Relaxed point defects in In2SbAs (P-4m2)

Each is one defect in a periodic cell, named by the atoms that it adds and removes. Nearby atoms may have rearranged, and its site needn't be the most stable one. Unless it was free, the lattice is the bulk crystal's, which may come from another functional.

One interstitial Fe atom (As12FeIn24Sb12, atomic moments summing to 3.4 μB), loosely relaxed in r2SCAN+rVV10:
49
Lattice="-4.4563 -8.9126 -6.3086 4.4563 -8.9126 6.3086 -8.9126 4.4563 6.3086" pbc="T T T"
As -2.22 -11.111 -3.056
As -2.217 -6.662 -3.076
As -6.721 -6.63 -3.062
In -2.217 -13.338 -1.577
In -6.702 -8.883 -1.641
In -2.219 -8.882 -1.593
In -6.754 -4.373 -1.606
In -2.215 -4.409 -1.649
Sb -9.081 -4.424 -0.04
Sb -4.465 -4.406 0.003
Sb -4.479 -13.331 0.079
Sb -8.913 -8.911 0.066
Sb -4.475 -8.889 0.059
Sb 0.019 -8.875 0.08
Sb -0.015 -4.405 0.081
In 0.038 -11.139 1.721
In -8.993 -6.623 1.677
In -4.43 -6.623 1.683
In -4.426 -2.2 1.71
In 0.062 -2.128 1.714
In -0.02 -15.564 1.805
In -4.449 -11.097 1.772
In -0.005 -6.644 1.762
In -8.901 -2.269 1.767
As -6.706 -6.44 3.061
As -2.196 -11.104 3.184
As -6.713 -11.02 3.223
As -2.242 -6.642 3.214
As 2.223 -6.64 3.227
As -6.645 -2.227 3.178
As -2.198 -2.171 3.17
In -6.756 -13.812 4.149
In -6.775 -8.659 4.431
In 2.351 -8.891 4.647
In -2.223 -4.396 4.648
In -2.236 -8.885 4.664
In -6.683 -4.379 4.684
In -6.698 -0.106 4.726
Fe -6.621 -11.684 5.591
Sb -4.587 -9.082 6.185
Sb -8.741 -13.267 6.307
Sb -8.843 -8.917 6.346
Sb 0.073 -8.949 6.255
Sb -4.442 -4.472 6.354
In -4.539 -6.844 7.837
In 0.099 -6.741 7.925
In -4.486 -2.238 8.047
As -2.228 -7.137 9.191
As -6.624 -6.667 9.476

One interstitial Fe atom (As12FeIn24Sb12, charge -2, atomic moments summing to 2.1 μB), loosely relaxed in r2SCAN+rVV10:
49
Lattice="-4.4563 -8.9126 -6.3086 4.4563 -8.9126 6.3086 -8.9126 4.4563 6.3086" pbc="T T T"
In -4.45 -9.999 -3.948
As -6.632 -6.747 -3.098
As -2.255 -6.731 -2.998
Fe -4.44 -7.73 -2.587
In -2.227 -13.541 -1.764
In -2.185 -9.171 -1.767
In -6.744 -9.125 -1.744
In -6.7 -4.484 -1.702
In -2.098 -4.499 -1.531
Sb -4.453 -8.784 -0.029
Sb -0.069 -8.849 0.036
Sb -8.94 -4.504 -0.007
Sb -4.48 -4.498 -0.002
Sb 0.003 -4.001 0.242
In 0.041 -15.655 1.375
In -0.032 -6.467 1.54
In -4.411 -11.093 1.562
In -8.846 -6.766 1.648
In 0.007 -11.118 1.668
In -9.023 -2.298 1.719
In -4.574 -2.309 1.709
In -4.436 -6.667 1.773
As -6.63 -11.174 3.071
As -2.225 -11.167 3.132
As -11.082 -6.909 3.052
As -2.305 -2.402 3.082
As -6.679 -6.708 3.192
As -2.172 -6.74 3.165
As -6.787 -2.262 3.192
In 2.187 -9.039 4.44
In -6.622 -13.46 4.469
In -6.671 -8.976 4.59
In -2.196 -8.966 4.617
In -2.236 -4.545 4.625
In -6.748 -4.486 4.669
In -6.847 -0.046 4.715
Sb -8.929 -8.855 6.234
Sb -4.448 -8.994 6.294
Sb 0.059 -9.018 6.278
Sb -4.464 -4.515 6.306
Sb 0.03 -4.505 6.292
Sb -4.474 -0.058 6.26
In 0.099 -6.782 7.95
In -4.433 -6.753 7.971
In -4.443 -2.26 7.965
As -6.726 -2.337 9.348
As -6.681 -6.852 9.411
As -2.161 -6.815 9.389
Sb -4.456 -4.539 12.312

One interstitial Fe atom (As12FeIn24Sb12, charge -1, atomic moments summing to 2.8 μB), loosely relaxed in r2SCAN+rVV10:
49
Lattice="-4.4563 -8.9126 -6.3086 4.4563 -8.9126 6.3086 -8.9126 4.4563 6.3086" pbc="T T T"
In -4.464 -10.027 -3.923
As -6.589 -6.712 -3.152
As -2.322 -6.689 -3.078
Fe -4.46 -7.778 -2.431
In -2.213 -13.515 -1.765
In -2.18 -9.153 -1.746
In -6.757 -9.126 -1.707
In -6.678 -4.467 -1.705
In -2.118 -4.463 -1.562
Sb -4.456 -8.867 0.05
Sb -0.039 -8.849 0.019
Sb -8.926 -4.507 -0.028
Sb -4.472 -4.486 -0.003
Sb -0.013 -4.026 0.22
In 0.032 -15.689 1.362
In -0.024 -6.482 1.532
In -4.415 -11.187 1.607
In -8.837 -6.746 1.646
In -0.001 -11.123 1.652
In -9.006 -2.307 1.706
In -4.583 -2.291 1.699
In -4.433 -6.656 1.752
As -6.641 -11.181 3.089
As -2.217 -11.16 3.134
As -11.078 -6.878 3.05
As -2.178 -6.738 3.146
As -2.317 -2.383 3.091
As -6.666 -6.722 3.18
As -6.786 -2.266 3.194
In 2.195 -9.002 4.444
In -6.625 -13.462 4.482
In -6.658 -8.977 4.596
In -2.204 -8.95 4.619
In -2.236 -4.543 4.614
In -6.724 -4.499 4.652
In -6.857 -0.045 4.701
Sb -8.919 -8.867 6.235
Sb -4.445 -8.99 6.304
Sb 0.056 -9.014 6.266
Sb -4.456 -4.513 6.298
Sb 0.032 -4.529 6.271
Sb -4.5 -0.036 6.265
In 0.078 -6.79 7.944
In -4.43 -2.259 7.949
In -4.433 -6.744 7.966
As -6.708 -2.31 9.341
As -6.688 -6.809 9.4
As -2.169 -6.807 9.394
Sb -4.458 -4.576 12.344

One interstitial Fe atom (As12FeIn24Sb12, charge +1, atomic moments summing to 2.9 μB), loosely relaxed in r2SCAN+rVV10:
49
Lattice="-4.4563 -8.9126 -6.3086 4.4563 -8.9126 6.3086 -8.9126 4.4563 6.3086" pbc="T T T"
As -6.717 -6.682 -3.154
In -6.702 -8.919 -1.718
In -6.741 -4.456 -1.677
In -2.204 -13.414 -1.62
In -2.253 -4.423 -1.607
In -2.224 -8.909 -1.534
Sb -4.508 -8.9 0.012
Sb -13.273 -4.462 0.024
Sb -9.019 -4.455 0.007
Sb -4.515 -4.474 0.01
In -8.877 -2.176 1.649
In -0.047 -15.558 1.69
In 0.009 -11.154 1.725
In -4.432 -11.135 1.667
In -8.88 -6.727 1.661
In -4.446 -6.686 1.7
In 0.03 -6.687 1.715
In -0.031 -2.279 1.685
In -4.462 -2.23 1.662
Fe -11.189 -4.438 2.093
As -6.689 -11.111 3.085
As -11.13 -6.714 3.136
As -2.211 -6.679 3.147
As -11.127 -2.19 3.123
As -6.687 -2.223 3.135
As -2.242 -2.234 3.141
As -2.233 -11.144 3.165
As -6.684 -6.677 3.15
In -6.695 -13.363 4.474
In -6.667 -8.92 4.584
In -2.179 -8.904 4.603
In 2.288 -8.925 4.625
In -2.244 -4.458 4.608
In -6.698 -4.446 4.601
In -6.707 0.025 4.569
Sb -4.43 -8.906 6.248
Sb -8.86 -8.892 6.311
Sb 0.048 -8.925 6.287
Sb -4.473 -4.454 6.286
Sb -0.017 -4.441 6.292
Sb -8.893 -0.03 6.304
Sb -4.483 0.003 6.252
Sb -8.868 -4.466 6.359
In -4.483 -6.697 7.939
In 0.006 -6.691 7.94
In -4.467 -2.214 7.938
As -2.239 -6.698 9.38
As -6.658 -6.706 9.474
As -6.645 -2.227 9.474

One interstitial Fe atom (As12FeIn24Sb12, charge +3, atomic moments summing to 4.2 μB), relaxed in r2SCAN+rVV10:
49
Lattice="-4.4563 -8.9126 -6.3086 4.4563 -8.9126 6.3086 -8.9126 4.4563 6.3086" pbc="T T T"
As -6.751 -6.687 -3.126
In -2.214 -13.411 -1.668
In -6.704 -8.92 -1.69
In -6.649 -4.434 -1.737
In -2.272 -4.421 -1.648
In -2.24 -8.922 -1.517
Sb -4.457 -13.332 -0.037
Sb -4.519 -8.911 0.027
Sb -13.33 -4.454 0.039
Sb -4.504 -4.486 0.031
Sb -8.962 -4.449 0.042
In -0.119 -15.51 1.689
In -4.45 -11.146 1.677
In -0.015 -11.138 1.714
In -8.816 -6.757 1.711
In -4.443 -6.706 1.709
In -0.009 -6.701 1.706
Fe -11.131 -4.457 1.658
In -0.12 -2.312 1.682
In -8.836 -2.15 1.72
In -4.455 -2.228 1.671
As -6.676 -11.116 3.136
As -11.159 -6.578 3.081
As -11.166 -2.334 3.1
As -2.246 -11.12 3.162
As -6.647 -6.686 3.2
As -2.22 -6.692 3.163
As -6.651 -2.233 3.185
As -2.272 -2.238 3.185
In -6.692 -13.366 4.498
In -6.637 -8.928 4.627
In -2.177 -8.904 4.623
In 2.184 -8.909 4.554
In -6.663 -4.457 4.634
In -2.236 -4.48 4.618
In -6.686 0.021 4.598
Sb -8.875 -8.868 6.285
Sb -4.412 -8.904 6.3
Sb 0.043 -8.908 6.326
Sb -8.863 -4.465 6.336
Sb -4.445 -4.458 6.306
Sb -8.912 -0.049 6.281
Sb -4.477 -0.007 6.294
In 0.001 -6.649 7.942
In -4.453 -6.677 7.971
In -4.433 -2.236 7.962
As -6.666 -6.704 9.441
As -2.222 -6.694 9.425
As -6.651 -2.217 9.425

One interstitial Co atom (As12CoIn24Sb12, charge +3, atomic moments summing to 2 μB), loosely relaxed in r2SCAN+rVV10:
49
Lattice="-4.4563 -8.9126 -6.3086 4.4563 -8.9126 6.3086 -8.9126 4.4563 6.3086" pbc="T T T"
As -6.737 -6.695 -3.103
In -6.728 -8.938 -1.678
In -6.722 -4.448 -1.667
In -2.263 -13.416 -1.648
In -2.302 -4.47 -1.629
In -2.239 -8.917 -1.459
Sb -4.54 -8.921 0.04
Sb -13.326 -4.476 -0.027
Sb -8.958 -4.467 0.014
Sb -4.516 -4.5 0.024
In -0.112 -15.532 1.734
In -4.428 -11.159 1.704
In 0.006 -11.176 1.743
In -8.836 -6.711 1.676
In -4.449 -6.702 1.733
In 0.01 -6.695 1.734
In -4.452 -2.256 1.685
In -0.116 -2.34 1.718
In -8.838 -2.217 1.664
Co -11.83 -4.471 2.129
As -6.673 -11.155 3.133
As -11.126 -6.603 3.101
As -11.109 -2.329 3.098
As -2.223 -11.157 3.17
As -6.674 -6.716 3.191
As -2.217 -6.705 3.161
As -2.272 -2.26 3.2
As -6.669 -2.245 3.166
In -6.646 -13.393 4.534
In -6.64 -8.961 4.616
In -2.19 -8.926 4.609
In 2.165 -8.944 4.606
In -6.678 -4.474 4.601
In -2.258 -4.505 4.64
In -6.678 0.001 4.585
Sb -8.89 -8.905 6.266
Sb -4.42 -8.921 6.287
Sb 0.005 -8.935 6.328
Sb -8.849 -4.481 6.346
Sb -4.483 -4.477 6.31
Sb -0.03 -4.445 6.301
Sb -8.913 -0.055 6.26
Sb -4.497 -0.019 6.31
In -4.448 -6.707 7.983
In 0.019 -6.686 7.968
In -4.434 -2.25 7.984
As -2.218 -6.708 9.423
As -6.659 -6.737 9.458
As -6.652 -2.242 9.453

One interstitial Co atom (As12CoIn24Sb12, charge +1, atomic moments summing to 1.9 μB), loosely relaxed in r2SCAN+rVV10:
49
Lattice="-4.4563 -8.9126 -6.3086 4.4563 -8.9126 6.3086 -8.9126 4.4563 6.3086" pbc="T T T"
Co -2.941 -8.938 -4.162
As -6.7 -6.707 -3.127
In -2.265 -13.389 -1.655
In -6.701 -8.94 -1.677
In -6.673 -4.46 -1.689
In -2.263 -4.493 -1.652
In -2.255 -8.936 -1.532
Sb 0.021 -8.927 0.039
Sb -8.893 -4.468 -0.001
Sb -4.477 -4.497 0.029
Sb -4.515 -8.925 0.059
In -0.067 -15.556 1.685
In -4.452 -11.161 1.718
In 0.006 -11.162 1.7
In -8.859 -6.705 1.669
In -4.462 -6.699 1.735
In 0.004 -6.694 1.702
In -4.454 -2.254 1.688
In -0.074 -2.316 1.687
In -8.86 -2.232 1.666
As -11.122 -6.67 3.121
As -11.115 -2.288 3.116
As -6.687 -11.16 3.164
As -2.216 -11.151 3.165
As 2.233 -11.19 3.164
As -6.684 -6.706 3.196
As -2.219 -6.699 3.171
As 2.233 -6.693 3.167
As -2.247 -2.26 3.186
As -6.669 -2.244 3.168
In -6.64 -13.399 4.589
In -6.674 -8.947 4.638
In -2.212 -8.924 4.625
In 2.181 -8.943 4.61
In -6.7 -4.466 4.627
In -6.674 -0.003 4.611
In -2.261 -4.491 4.651
Sb -8.915 -8.902 6.296
Sb -4.442 -8.922 6.31
Sb 0.003 -8.934 6.332
Sb -4.487 -4.47 6.329
Sb -0.029 -4.452 6.324
Sb -8.906 -0.048 6.285
Sb -4.471 -0.025 6.32
In -4.463 -6.702 7.995
In 0.014 -6.693 7.981
In -4.457 -2.246 8.003
As -2.22 -6.706 9.442
Sb -4.446 -4.481 12.588

One interstitial Co atom (As12CoIn24Sb12, charge -1, atomic moments summing to 1.7 μB), loosely relaxed in r2SCAN+rVV10:
49
Lattice="-4.4563 -8.9126 -6.3086 4.4563 -8.9126 6.3086 -8.9126 4.4563 6.3086" pbc="T T T"
As -2.209 -6.605 -3.071
As -2.222 -11.073 -3.047
As -6.693 -6.567 -3.022
In -2.211 -13.291 -1.553
In -6.703 -8.834 -1.626
In -2.211 -8.828 -1.6
In -2.235 -4.397 -1.611
In -6.819 -4.333 -1.52
Sb -9.162 -4.319 -0.008
Sb -4.479 -13.275 0.112
Sb 0.034 -13.284 0.109
Sb -8.91 -8.796 0.087
Sb -4.464 -8.835 0.065
Sb 0.013 -8.821 0.109
Sb -4.491 -4.365 0.051
Sb -0.02 -4.327 0.111
In -4.457 -6.589 1.729
In -8.951 -6.495 1.715
In -4.466 -2.143 1.747
In 0.033 -2.031 1.741
In -0.019 -15.536 1.796
In -0.005 -11.06 1.781
In -4.492 -11.023 1.805
In 0.025 -6.577 1.78
In -8.877 -2.201 1.765
As -2.237 -11.062 3.239
As -6.703 -6.55 3.162
As -2.23 -6.597 3.22
As -2.22 -2.136 3.203
As -6.722 -11.012 3.254
As 2.248 -6.605 3.257
As -6.663 -2.269 3.254
In -6.776 -8.776 4.556
In 2.444 -8.875 4.677
In -2.206 -8.826 4.693
In -6.676 -4.449 4.716
In -2.225 -4.369 4.68
In -6.692 -0.108 4.776
Co -6.689 -12.483 5.025
Sb -4.544 -8.989 6.208
Sb 0.145 -8.925 6.234
Sb -8.668 -13.208 6.331
Sb -4.441 -4.377 6.401
In -4.593 -6.767 7.838
In 0.173 -6.713 7.923
In -4.458 -2.115 8.073
As -2.2 -7.771 8.743
As -6.642 -6.641 9.511
In -2.299 -5.502 9.98

One interstitial Co atom (As12CoIn24Sb12, charge -3, atomic moments summing to 1.8 μB), loosely relaxed in r2SCAN+rVV10:
49
Lattice="-4.4563 -8.9126 -6.3086 4.4563 -8.9126 6.3086 -8.9126 4.4563 6.3086" pbc="T T T"
Sb -4.65 -8.793 -6.067
In -4.73 -6.666 -3.917
As -7.222 -6.684 -3.041
In -2.151 -8.837 -1.849
In -2.263 -4.569 -1.805
In -6.799 -8.944 -1.712
In -6.941 -4.412 -1.682
In -2.053 -13.466 -1.636
Sb -4.428 -8.869 -0.165
Sb -4.525 -4.465 -0.146
Sb -0.04 -4.51 -0.029
Sb -8.937 -8.862 0.072
Sb -9.079 -4.238 0.121
In -4.449 -11.128 1.513
In -4.211 -2.234 1.538
In 0.022 -11.308 1.578
In 0.066 -6.751 1.634
In -4.42 -6.67 1.575
In 0.208 -2.268 1.646
In -8.834 -6.565 1.665
In -8.424 -2.086 1.822
As -10.784 -2.215 2.932
As -2.238 -11.19 3.032
As 2.177 -11.197 3.144
As -6.623 -11.081 3.076
As -2.187 -6.696 3.071
As -6.583 -6.59 3.118
As -2.045 -2.212 3.088
As -10.992 -6.731 3.214
As -6.228 -2.151 3.251
In -2.274 -8.955 4.492
In -6.672 -8.859 4.537
In -2.199 -4.457 4.523
In 2.228 -8.932 4.572
In -6.616 -4.397 4.615
In -6.689 0.089 4.625
In -6.915 -13.158 4.706
Sb -0.046 -8.887 6.228
Sb 0.044 -4.5 6.224
Sb -4.433 -8.93 6.279
Sb -8.893 -4.543 6.272
Sb -4.384 -4.479 6.308
Sb -8.736 -9.232 6.41
Co -7.197 -11.473 7.008
In -0.367 -6.68 7.92
In -4.543 -6.712 7.984
In -4.419 -2.232 7.952
As -6.623 -2.255 9.441
As -2.416 -6.55 9.57

One interstitial Co atom (As12CoIn24Sb12, charge -2, atomic moments summing to 1 μB), loosely relaxed in r2SCAN+rVV10:
49
Lattice="-4.4563 -8.9126 -6.3086 4.4563 -8.9126 6.3086 -8.9126 4.4563 6.3086" pbc="T T T"
In -4.468 -10.018 -3.977
As -6.572 -6.735 -3.159
As -2.322 -6.736 -3.036
Co -4.46 -7.795 -2.611
In -2.224 -13.522 -1.758
In -6.696 -9.06 -1.706
In -2.226 -9.128 -1.741
In -6.677 -4.509 -1.709
In -2.109 -4.512 -1.553
Sb -4.437 -8.84 0.024
Sb -0.059 -8.833 0.012
Sb -8.926 -4.518 -0.019
Sb -4.469 -4.483 0.004
Sb -0.014 -4.005 0.228
In 0.044 -15.651 1.379
In -0.031 -6.468 1.539
In -4.421 -11.134 1.593
In -0.006 -11.101 1.656
In -8.86 -6.764 1.661
In -4.426 -6.661 1.748
In -9.052 -2.316 1.719
In -4.565 -2.293 1.723
As -6.638 -11.184 3.092
As -2.223 -11.181 3.14
As -11.094 -6.87 3.077
As -2.311 -2.357 3.131
As -6.666 -6.717 3.176
As -2.176 -6.741 3.162
As -6.799 -2.265 3.182
In 2.189 -9.029 4.433
In -6.621 -13.477 4.476
In -6.665 -8.973 4.594
In -2.202 -8.971 4.62
In -2.224 -4.538 4.626
In -6.732 -4.49 4.654
In -6.85 -0.054 4.714
Sb -8.922 -8.852 6.24
Sb -4.449 -9 6.305
Sb 0.06 -9.017 6.273
Sb -4.457 -4.516 6.306
Sb 0.036 -4.524 6.303
Sb -4.47 -0.043 6.253
In -4.436 -6.753 7.973
In 0.108 -6.798 7.966
In -4.432 -2.254 7.957
As -6.72 -2.318 9.343
As -6.692 -6.846 9.404
As -2.164 -6.826 9.391
Sb -4.46 -4.521 12.309

One interstitial Co atom (As12CoIn24Sb12, atomic moments summing to 2.5 μB), loosely relaxed in r2SCAN+rVV10:
49
Lattice="-4.4563 -8.9126 -6.3086 4.4563 -8.9126 6.3086 -8.9126 4.4563 6.3086" pbc="T T T"
As -6.695 -6.71 -3.13
In -2.275 -13.377 -1.691
In -6.732 -8.932 -1.669
In -6.68 -4.461 -1.691
In -2.283 -4.504 -1.683
In -2.265 -8.924 -1.543
Sb -0.022 -13.386 -0.002
Sb -8.901 -4.465 -0.014
Sb -4.478 -4.492 0.036
Sb -0.031 -4.48 0.005
Sb -4.522 -8.919 0.053
Sb 0.002 -8.929 0.054
In -0.066 -15.61 1.676
In -4.433 -11.157 1.716
In 0.031 -11.18 1.694
In -8.854 -6.685 1.675
In -4.445 -6.695 1.742
In 0.029 -6.684 1.704
In -4.454 -2.257 1.702
In -0.074 -2.262 1.69
In -8.85 -2.244 1.668
Co -11.741 -4.481 2.067
As -11.107 -6.637 3.135
As -11.098 -2.311 3.118
As -6.669 -11.155 3.162
As -2.194 -11.149 3.164
As -6.675 -6.71 3.201
As -2.199 -6.698 3.18
As -2.245 -2.253 3.198
As -6.67 -2.243 3.185
In -6.672 -13.398 4.585
In -6.697 -8.953 4.646
In -2.214 -8.927 4.635
In 2.158 -8.946 4.574
In -6.726 -4.472 4.634
In -6.724 -0.002 4.627
In -2.263 -4.488 4.662
Sb -4.452 -8.929 6.313
Sb 0.008 -8.941 6.339
Sb -4.498 -4.473 6.332
Sb -0.018 -4.457 6.334
Sb -4.501 -0.012 6.331
In -4.454 -6.708 7.996
In 0.014 -6.7 7.984
In -4.447 -2.243 8.003
As -2.213 -6.715 9.45
As -6.66 -6.742 9.478
As -6.657 -2.232 9.483
Sb -4.473 -4.488 12.56

One interstitial Co atom (As12CoIn24Sb12, charge +2, atomic moments summing to 2.6 μB), loosely relaxed in r2SCAN+rVV10:
49
Lattice="-4.4563 -8.9126 -6.3086 4.4563 -8.9126 6.3086 -8.9126 4.4563 6.3086" pbc="T T T"
As -6.728 -6.685 -3.133
In -6.715 -8.925 -1.705
In -6.736 -4.447 -1.682
In -2.198 -13.39 -1.616
In -2.271 -4.44 -1.601
In -2.224 -8.916 -1.534
Sb -4.513 -8.901 0.005
Sb -13.243 -4.465 0.042
Sb -9.044 -4.452 0.019
Sb -4.53 -4.48 0.022
In -0.071 -15.545 1.699
In -4.43 -11.134 1.66
In 0.013 -11.148 1.745
In -8.857 -6.733 1.659
In -4.449 -6.696 1.703
In 0.026 -6.702 1.73
In -0.065 -2.302 1.697
In -8.867 -2.168 1.66
In -4.462 -2.232 1.665
Co -11.187 -4.436 1.927
As -6.689 -11.098 3.078
As -11.133 -6.642 3.12
As -11.129 -2.263 3.126
As -6.685 -2.221 3.146
As -2.238 -11.142 3.168
As -6.681 -6.677 3.163
As -2.216 -6.69 3.152
As -2.258 -2.24 3.161
In -6.691 -13.353 4.435
In -6.652 -8.92 4.587
In -2.172 -8.909 4.608
In 2.269 -8.917 4.617
In -2.241 -4.474 4.613
In -6.682 -4.443 4.606
In -6.712 0.034 4.564
Sb -8.844 -8.881 6.315
Sb -4.423 -8.904 6.259
Sb 0.054 -8.924 6.302
Sb -4.465 -4.455 6.291
Sb -0.011 -4.435 6.286
Sb -8.895 -0.046 6.306
Sb -4.5 0.003 6.258
Sb -8.86 -4.471 6.353
In -4.481 -6.691 7.938
In 0.016 -6.681 7.938
In -4.466 -2.216 7.934
As -2.236 -6.693 9.373
As -6.645 -6.713 9.484
As -6.633 -2.214 9.476
